Relaxed surfaces of ZnSnF6 (R-3)

Miller indices refer to the conventional cell with roughly a = 5.1 Å, c = 13.9 Å. A slab's termination, or an adsorbate's site, needn't be the most stable one. Unless it was free, the lattice is the bulk crystal's, which may come from another functional.

A (01-12) slab (18 F, 3 Sn and 3 Zn atoms), relaxed in r2SCAN:
24
Lattice="5.1378 0 0 0 5.513 0 0 0 25.4861" pbc="T T F"
F 4.535 0.221 7.111
F 1.103 2.021 8.46
F 1.675 4.787 8.511
Sn 0.05 0.374 8.882
Zn 2.578 3.151 9.105
F 3.629 1.52 9.393
F 4.218 4.212 9.416
F 0.621 0.536 10.783
F 1.833 3.311 10.931
F 4.147 2.407 12.236
F 3.52 5.14 12.247
Zn 0 0.725 12.743
Sn 2.569 3.481 12.743
F 1.618 1.823 13.239
F 0.991 4.555 13.25
F 3.305 3.651 14.555
F 4.517 0.914 14.703
F 0.92 2.751 16.07
F 1.509 5.443 16.093
Zn 2.559 3.812 16.381
Sn 5.087 1.076 16.604
F 3.463 2.176 16.976
F 4.035 4.942 17.026
F 0.603 1.229 18.375

A (01-12) slab (18 F, 3 Sn and 3 Zn atoms), relaxed in r2SCAN with the first 8 atoms held:
24
Lattice="5.1378 0 0 0 5.513 0 0 0 24.1632" pbc="T T F"
F 0.94 2.03 10.891
F 1.601 4.823 10.895
Sn 0 0.362 11.375
Zn 2.569 3.119 11.375
F 3.537 1.414 11.855
F 4.198 4.208 11.859
F 0.661 0.538 13.227
F 1.908 3.305 13.273
F 3.696 4.371 6.839
F 4.291 1.564 6.851
Sn 2.741 2.708 7.526
F 1.026 3.788 7.611
F 1.696 0.967 7.675
Zn 5.134 5.472 7.679
F 3.279 2.938 9.379
F 4.474 0.209 9.463
F 4.121 2.355 14.449
F 3.579 5.074 14.456
Zn 5.074 0.721 15.218
Sn 2.625 3.467 15.166
F 1.557 1.848 15.545
F 1.038 4.591 15.545
F 4.147 0.928 16.799
F 3.447 3.636 16.883
